Relaxed structures from a DFT study of interstitial Si at the 90° Shockley partial in Si (Fd-3m)

They can include metastable forms and reference structures, such as a clean host or a free molecule. Learned potentials proposed many of the starting structures, and made any amorphous part.

The defect in the dipole's cell (Si577, charge +1, net moment 0.4 μB), relaxed in r2SCAN:
577
Lattice="18.8602 -18.9094 0.0129 21.0645 18.9094 -0.0214 0 0 15.3992" pbc="T T T"
Si 19.638 -16.149 0.015
Si 21.827 -15.347 0.019
Si 15.059 -13.004 0.011
Si 21.734 -12.989 0.016
Si 17.282 -12.208 0.016
Si 23.919 -12.16 0.015
Si 10.538 -9.861 0.022
Si 17.255 -9.843 0.014
Si 23.896 -9.817 0.014
Si 19.481 -9.056 0.015
Si 19.515 -6.696 0.018
Si 26.126 -6.698 0.011
Si 8.262 -5.885 0.011
Si 15.068 -5.902 0.01
Si 21.742 -5.904 0.017
Si 28.34 -5.945 0.031
Si 15.167 -3.536 0.01
Si 21.848 -3.547 0.021
Si 3.69 -2.757 0.018
Si 17.44 -2.763 0.013
Si 24.078 -2.751 0.02
Si 17.733 -0.413 0.021
Si 24.315 -0.398 0.023
Si 1.101 0.399 0.027
Si 19.969 0.394 0.009
Si 26.556 0.391 0.005
Si 20.248 2.745 0.016
Si 26.946 2.732 0.021
Si 7.336 2.79 0.003
Si 13.738 2.89 0.022
Si 22.493 3.545 0.02
Si 15.948 3.598 0.013
Si 16.013 5.932 0.012
Si 22.611 5.904 0.012
Si 29.334 5.86 0.041
Si 18.224 6.703 0.007
Si 24.853 6.685 0.017
Si 31.586 6.652 0.011
Si 18.251 9.049 0.004
Si 11.641 9.063 -0.008
Si 24.89 9.051 0.007
Si 13.852 9.813 0.023
Si 20.459 9.842 0
Si 27.125 9.832 0.017
Si 20.432 12.197 -0.006
Si 27.105 12.207 0.001
Si 16.037 12.914 -0.012
Si 22.638 12.993 -0.007
Si 22.547 15.353 -0.012
Si 18.125 16.125 -0.019
Si 28.39 -3.605 0.054
Si 30.6 -2.892 0.135
Si 3.361 -0.397 0.08
Si 7.631 0.427 0.072
Si 29.253 3.472 0.067
Si 13.837 12.144 0.051
Si 13.344 0.608 0.269
Si 30.999 -0.621 0.552
Si 11.132 0.614 1.261
Si 33.277 -0.586 1.556
Si 11.721 -3.429 1.81
Si 10.572 2.865 1.764
Si 16.31 -16.148 1.928
Si 18.515 -15.347 1.937
Si 18.415 -12.99 1.938
Si 25.02 -12.957 1.926
Si 13.885 -12.264 1.936
Si 20.624 -12.2 1.938
Si 13.886 -9.87 1.93
Si 20.592 -9.843 1.937
Si 27.185 -9.817 1.913
Si 16.126 -9.07 1.942
Si 29.405 -9.098 1.931
Si 9.426 -9.037 1.949
Si 22.801 -9.043 1.94
Si 29.404 -6.778 1.94
Si 16.163 -6.693 1.946
Si 22.83 -6.692 1.941
Si 9.435 -6.635 1.934
Si 18.409 -5.914 1.945
Si 25.045 -5.91 1.935
Si 11.688 -5.828 1.872
Si 25.133 -3.558 1.944
Si 4.842 -3.533 1.947
Si 33.733 -2.87 1.885
Si 20.762 -2.756 1.946
Si 14.057 -2.706 1.915
Si 27.546 -0.422 1.941
Si 23.236 0.406 1.939
Si 37.735 0.406 1.906
Si 16.96 2.747 1.943
Si 4.074 2.762 1.934
Si 23.582 2.752 1.949
Si 32.709 3.374 1.917
Si 19.183 3.541 1.943
Si 6.226 3.609 1.907
Si 12.707 3.726 1.926
Si 32.707 5.793 1.918
Si 19.294 5.896 1.934
Si 25.968 5.893 1.945
Si 12.731 6.034 1.934
Si 14.948 6.728 1.937
Si 21.516 6.695 1.936
Si 8.339 6.769 1.867
Si 28.259 9.044 1.947
Si 14.957 9.055 1.943
Si 21.557 9.055 1.929
Si 17.158 9.833 1.929
Si 23.78 9.848 1.93
Si 17.13 12.173 1.925
Si 23.761 12.213 1.922
Si 19.319 12.981 1.917
Si 25.984 13.01 1.926
Si 19.226 15.333 1.906
Si 21.41 16.142 1.91
Si 21.1 18.502 1.919
Si 31.6 -6.019 2.009
Si 18.514 -3.55 1.951
Si 27.346 -2.784 1.969
Si 7.065 -2.706 1.957
Si 14.524 -0.378 2.015
Si 20.993 -0.4 1.954
Si 4.488 0.416 1.999
Si 16.741 0.393 1.97
Si 30.35 2.634 2.011
Si 25.865 3.524 1.962
Si 28.231 6.651 1.976
Si 31.577 -3.695 2.073
Si 6.798 -0.34 2.108
Si 29.761 0.32 2.298
Si 11.235 -0.345 3.468
Si 34.239 0.333 3.597
Si 36.562 -0.419 3.748
Si 9.465 3.684 3.7
Si 26.086 -9.07 3.845
Si 12.772 -9.038 3.849
Si 12.791 -6.638 3.828
Si 34.812 -3.598 3.84
Si 10.663 -2.652 3.758
Si 1.115 0.406 3.84
Si 26.486 0.372 3.841
Si 33.972 2.697 3.811
Si 13.679 2.779 3.834
Si 36.199 3.526 3.826
Si 9.446 6.008 3.769
Si 18.242 9.028 3.85
Si 20.422 12.191 3.842
Si 27.149 12.259 3.849
Si 16.021 12.962 3.84
Si 22.628 12.985 3.843
Si 22.53 15.342 3.834
Si 18.111 16.145 3.817
Si 19.64 -16.146 3.863
Si 21.828 -15.343 3.868
Si 15.055 -13.017 3.856
Si 21.728 -12.991 3.864
Si 17.28 -12.219 3.861
Si 23.922 -12.195 3.861
Si 10.543 -9.876 3.864
Si 17.256 -9.853 3.862
Si 23.886 -9.851 3.861
Si 19.482 -9.065 3.863
Si 19.517 -6.704 3.865
Si 26.09 -6.742 3.859
Si 28.305 -6.04 3.859
Si 15.051 -5.877 3.869
Si 21.741 -5.908 3.866
Si 8.326 -5.803 3.868
Si 28.323 -3.733 3.871
Si 21.844 -3.552 3.867
Si 15.124 -3.5 3.877
Si 8.316 -3.389 3.856
Si 3.665 -2.765 3.861
Si 17.416 -2.751 3.878
Si 24.068 -2.76 3.867
Si 3.344 -0.404 3.867
Si 17.697 -0.399 3.942
Si 24.269 -0.403 3.864
Si 13.43 0.421 3.91
Si 19.954 0.395 3.906
Si 20.251 2.746 3.871
Si 26.965 2.703 3.895
Si 7.292 2.893 3.86
Si 15.896 3.542 3.863
Si 22.495 3.548 3.871
Si 29.347 5.82 3.914
Si 15.992 5.892 3.86
Si 22.618 5.91 3.861
Si 31.601 6.627 3.855
Si 18.206 6.678 3.858
Si 24.86 6.7 3.863
Si 11.64 6.77 3.856
Si 11.638 9.089 3.862
Si 24.906 9.072 3.854
Si 13.859 9.806 3.872
Si 20.448 9.833 3.852
Si 27.146 9.87 3.861
Si 13.848 12.128 3.894
Si 30.46 -2.876 4.003
Si 29.308 3.417 3.969
Si 7.709 0.604 4.122
Si 29.892 -0.627 4.505
Si 9.91 0.606 5.127
Si 27.692 -0.611 5.566
Si 33.435 -0.432 5.642
Si 10.442 2.851 5.632
Si 11.712 -3.44 5.744
Si 37.693 0.391 5.678
Si 8.353 6.749 5.719
Si 19.223 15.343 5.744
Si 21.104 18.51 5.726
Si 16.29 -16.16 5.776
Si 18.501 -15.36 5.787
Si 18.405 -13 5.79
Si 25.018 -12.943 5.8
Si 13.935 -12.213 5.784
Si 20.615 -12.211 5.791
Si 20.582 -9.854 5.791
Si 13.911 -9.837 5.773
Si 27.191 -9.828 5.766
Si 9.43 -9.053 5.793
Si 16.146 -9.054 5.785
Si 22.791 -9.061 5.786
Si 29.398 -9.067 5.797
Si 9.436 -6.651 5.788
Si 16.178 -6.686 5.784
Si 22.815 -6.713 5.792
Si 29.398 -6.745 5.804
Si 31.608 -6.014 5.824
Si 18.422 -5.911 5.789
Si 25.025 -5.943 5.786
Si 11.682 -5.837 5.768
Si 18.529 -3.552 5.792
Si 25.088 -3.606 5.794
Si 4.826 -3.547 5.777
Si 27.298 -2.896 5.781
Si 20.778 -2.755 5.795
Si 33.709 -2.796 5.751
Si 7.036 -2.708 5.771
Si 14.018 -2.701 5.827
Si 21.044 -0.403 5.811
Si 4.33 0.411 5.815
Si 23.274 0.406 5.803
Si 16.943 2.742 5.795
Si 4.074 2.774 5.782
Si 23.585 2.755 5.795
Si 19.175 3.532 5.792
Si 25.857 3.533 5.796
Si 32.85 3.501 5.777
Si 6.232 3.631 5.803
Si 12.654 3.583 5.761
Si 12.698 5.928 5.769
Si 19.291 5.89 5.784
Si 25.965 5.9 5.789
Si 32.778 5.875 5.775
Si 14.916 6.68 5.782
Si 21.515 6.688 5.785
Si 28.222 6.667 5.808
Si 14.943 9.016 5.786
Si 21.556 9.048 5.776
Si 28.256 9.052 5.787
Si 17.145 9.813 5.767
Si 23.778 9.84 5.777
Si 17.126 12.158 5.751
Si 23.756 12.204 5.766
Si 19.312 12.985 5.759
Si 25.976 12.999 5.77
Si 21.412 16.147 5.753
Si 31.587 -3.692 5.863
Si 6.535 -0.374 5.881
Si 16.579 0.4 5.868
Si 30.624 2.679 5.873
Si 14.259 -0.34 5.96
Si 31.257 0.372 6.094
Si 9.814 -0.375 7.312
Si 34.527 0.362 7.546
Si 34.827 -3.64 7.645
Si 10.412 -2.683 7.6
Si 36.737 -0.418 7.64
Si 26.737 0.341 7.57
Si 9.46 3.676 7.592
Si 9.436 5.999 7.647
Si 19.633 -16.149 7.715
Si 21.824 -15.348 7.719
Si 15.064 -13.003 7.715
Si 21.732 -12.989 7.717
Si 17.285 -12.207 7.718
Si 23.918 -12.16 7.716
Si 10.549 -9.872 7.72
Si 17.258 -9.841 7.716
Si 23.896 -9.817 7.715
Si 12.784 -9.059 7.701
Si 19.483 -9.056 7.717
Si 26.104 -9.036 7.692
Si 12.815 -6.673 7.679
Si 19.518 -6.694 7.72
Si 26.128 -6.696 7.71
Si 8.263 -5.885 7.711
Si 15.071 -5.901 7.712
Si 21.746 -5.903 7.719
Si 28.343 -5.934 7.727
Si 28.393 -3.59 7.733
Si 8.189 -3.511 7.699
Si 15.17 -3.535 7.714
Si 21.854 -3.543 7.724
Si 3.69 -2.755 7.713
Si 17.445 -2.761 7.719
Si 24.087 -2.751 7.718
Si 17.743 -0.412 7.734
Si 24.431 -0.406 7.662
Si 1.1 0.4 7.705
Si 19.986 0.391 7.729
Si 20.252 2.743 7.719
Si 27.008 2.7 7.679
Si 34.009 2.692 7.703
Si 7.335 2.791 7.704
Si 13.736 2.89 7.723
Si 29.32 3.438 7.732
Si 22.497 3.542 7.72
Si 36.218 3.54 7.699
Si 15.945 3.599 7.715
Si 29.356 5.834 7.717
Si 16.012 5.933 7.712
Si 22.613 5.902 7.713
Si 31.608 6.634 7.704
Si 11.64 6.742 7.689
Si 18.222 6.703 7.704
Si 24.855 6.683 7.714
Si 18.251 9.048 7.694
Si 11.638 9.066 7.697
Si 24.891 9.05 7.705
Si 13.857 9.796 7.709
Si 20.457 9.845 7.696
Si 27.126 9.834 7.711
Si 13.846 12.12 7.719
Si 20.43 12.2 7.684
Si 27.106 12.208 7.699
Si 16.031 12.931 7.668
Si 22.637 12.996 7.689
Si 22.546 15.355 7.68
Si 18.122 16.128 7.668
Si 30.613 -2.87 7.82
Si 3.36 -0.395 7.769
Si 7.632 0.428 7.772
Si 13.341 0.608 7.972
Si 31.162 -0.615 8.249
Si 11.129 0.614 8.962
Si 33.366 -0.621 9.313
Si 11.721 -3.429 9.51
Si 10.571 2.865 9.465
Si 16.311 -16.151 9.642
Si 18.515 -15.348 9.643
Si 18.414 -12.99 9.642
Si 25.019 -12.956 9.627
Si 13.893 -12.262 9.642
Si 20.623 -12.199 9.64
Si 13.891 -9.868 9.634
Si 20.595 -9.841 9.639
Si 27.183 -9.815 9.615
Si 16.13 -9.066 9.644
Si 29.398 -9.086 9.636
Si 9.431 -9.044 9.645
Si 22.804 -9.04 9.641
Si 29.397 -6.762 9.647
Si 16.169 -6.689 9.648
Si 22.837 -6.688 9.643
Si 9.437 -6.64 9.632
Si 18.416 -5.909 9.647
Si 25.053 -5.904 9.637
Si 11.688 -5.828 9.573
Si 25.148 -3.552 9.645
Si 4.838 -3.533 9.645
Si 33.778 -2.912 9.59
Si 14.056 -2.706 9.615
Si 21.073 -0.401 9.649
Si 27.583 -0.432 9.604
Si 23.359 0.389 9.621
Si 37.757 0.407 9.571
Si 16.96 2.75 9.644
Si 23.61 2.744 9.633
Si 4.072 2.762 9.633
Si 32.72 3.368 9.625
Si 19.184 3.543 9.642
Si 25.892 3.502 9.62
Si 6.224 3.609 9.607
Si 12.705 3.727 9.627
Si 32.721 5.787 9.628
Si 19.293 5.899 9.632
Si 25.981 5.878 9.628
Si 12.73 6.034 9.635
Si 14.947 6.729 9.637
Si 21.516 6.696 9.634
Si 8.338 6.771 9.568
Si 28.262 9.039 9.633
Si 14.956 9.055 9.64
Si 21.556 9.056 9.626
Si 17.159 9.828 9.617
Si 23.78 9.848 9.626
Si 17.134 12.166 9.599
Si 23.759 12.213 9.619
Si 19.323 12.975 9.609
Si 25.983 13.01 9.624
Si 19.234 15.325 9.589
Si 21.415 16.141 9.602
Si 21.116 18.502 9.601
Si 31.618 -6.077 9.677
Si 31.634 -3.773 9.698
Si 18.526 -3.545 9.655
Si 20.781 -2.752 9.651
Si 27.365 -2.782 9.66
Si 7.063 -2.706 9.656
Si 14.524 -0.377 9.716
Si 4.483 0.415 9.696
Si 16.739 0.396 9.672
Si 30.369 2.655 9.712
Si 28.24 6.645 9.65
Si 6.794 -0.34 9.806
Si 29.766 0.35 9.81
Si 11.231 -0.345 11.167
Si 34.424 0.298 11.278
Si 9.464 3.683 11.399
Si 26.094 -9.052 11.548
Si 12.772 -9.037 11.549
Si 12.792 -6.637 11.528
Si 34.864 -3.661 11.522
Si 10.66 -2.652 11.457
Si 36.69 -0.445 11.456
Si 1.111 0.405 11.538
Si 33.928 2.65 11.542
Si 13.679 2.779 11.533
Si 36.18 3.517 11.538
Si 9.445 6.008 11.469
Si 18.24 9.031 11.546
Si 24.908 9.065 11.547
Si 20.421 12.189 11.54
Si 27.148 12.254 11.545
Si 16.044 12.916 11.532
Si 22.627 12.984 11.542
Si 22.528 15.341 11.533
Si 18.15 16.113 11.52
Si 19.644 -16.145 11.565
Si 21.831 -15.34 11.57
Si 15.052 -13.021 11.564
Si 21.732 -12.987 11.565
Si 17.277 -12.219 11.565
Si 23.925 -12.186 11.562
Si 10.545 -9.876 11.565
Si 17.259 -9.852 11.564
Si 23.894 -9.839 11.562
Si 19.485 -9.06 11.564
Si 19.526 -6.698 11.566
Si 26.108 -6.717 11.563
Si 28.317 -5.982 11.572
Si 15.053 -5.875 11.569
Si 21.753 -5.898 11.567
Si 8.324 -5.805 11.564
Si 28.364 -3.655 11.584
Si 15.127 -3.499 11.576
Si 21.869 -3.542 11.572
Si 8.313 -3.391 11.554
Si 30.578 -2.994 11.634
Si 3.664 -2.766 11.56
Si 17.419 -2.748 11.576
Si 24.103 -2.744 11.574
Si 3.341 -0.405 11.566
Si 17.715 -0.398 11.631
Si 24.38 -0.395 11.588
Si 13.426 0.421 11.608
Si 19.983 0.394 11.585
Si 26.637 0.389 11.584
Si 20.262 2.746 11.563
Si 26.962 2.733 11.582
Si 7.29 2.893 11.559
Si 15.895 3.547 11.563
Si 22.51 3.542 11.555
Si 29.266 3.47 11.63
Si 15.99 5.898 11.562
Si 22.623 5.906 11.554
Si 29.345 5.852 11.602
Si 31.605 6.63 11.561
Si 18.205 6.681 11.555
Si 24.867 6.689 11.55
Si 11.639 6.771 11.556
Si 11.637 9.091 11.561
Si 13.86 9.803 11.574
Si 20.448 9.833 11.55
Si 27.147 9.863 11.554
Si 13.854 12.123 11.594
Si 30.553 -0.694 11.727
Si 7.704 0.603 11.823
Si 32.095 0.77 12.446
Si 9.906 0.606 12.827
Si 10.441 2.85 13.331
Si 11.711 -3.439 13.442
Si 33.779 -2.907 13.444
Si 33.673 -0.582 13.372
Si 37.728 0.395 13.409
Si 8.354 6.751 13.418
Si 21.125 18.509 13.443
Si 16.294 -16.157 13.475
Si 18.504 -15.357 13.488
Si 18.41 -12.996 13.49
Si 25.019 -12.942 13.499
Si 13.913 -12.229 13.485
Si 20.621 -12.202 13.49
Si 13.902 -9.849 13.471
Si 20.592 -9.842 13.491
Si 27.193 -9.825 13.465
Si 16.139 -9.059 13.484
Si 29.399 -9.061 13.494
Si 9.426 -9.049 13.49
Si 22.803 -9.042 13.486
Si 16.176 -6.69 13.482
Si 22.838 -6.687 13.493
Si 29.402 -6.737 13.504
Si 9.434 -6.648 13.486
Si 31.616 -6.02 13.533
Si 18.421 -5.912 13.487
Si 25.055 -5.898 13.489
Si 11.681 -5.836 13.466
Si 4.824 -3.55 13.477
Si 18.531 -3.552 13.488
Si 25.156 -3.544 13.501
Si 20.78 -2.753 13.49
Si 27.384 -2.783 13.516
Si 7.033 -2.709 13.47
Si 14.017 -2.7 13.524
Si 21.053 -0.402 13.498
Si 27.692 -0.436 13.542
Si 4.324 0.409 13.518
Si 23.285 0.408 13.49
Si 16.947 2.743 13.49
Si 4.076 2.774 13.482
Si 23.581 2.758 13.493
Si 32.744 3.449 13.488
Si 19.18 3.534 13.484
Si 25.848 3.541 13.496
Si 6.234 3.631 13.502
Si 12.654 3.581 13.459
Si 12.699 5.926 13.466
Si 19.292 5.893 13.481
Si 25.961 5.905 13.488
Si 32.746 5.857 13.498
Si 14.914 6.687 13.487
Si 21.518 6.686 13.479
Si 28.218 6.673 13.51
Si 14.94 9.025 13.497
Si 21.556 9.047 13.474
Si 28.252 9.055 13.487
Si 17.149 9.805 13.473
Si 23.78 9.835 13.474
Si 17.133 12.146 13.462
Si 23.755 12.2 13.466
Si 19.318 12.974 13.467
Si 25.976 12.994 13.469
Si 19.235 15.329 13.46
Si 21.418 16.144 13.461
Si 31.618 -3.701 13.583
Si 6.53 -0.375 13.582
Si 16.581 0.401 13.554
Si 30.431 2.65 13.552
Si 14.26 -0.339 13.653
Si 29.971 0.292 13.901
Si 9.814 -0.376 15.012
Si 10.412 -2.684 15.299
Si 34.553 0.38 15.28
Si 9.461 3.675 15.291
Si 9.438 5.998 15.345
Si 12.778 -9.059 15.398
Si 26.103 -9.038 15.39
Si 12.812 -6.674 15.377
Si 34.84 -3.666 15.385
Si 8.189 -3.511 15.399
Si 36.753 -0.418 15.365
Si 33.984 2.695 15.388
Si 36.203 3.541 15.386
Si 11.642 6.74 15.385
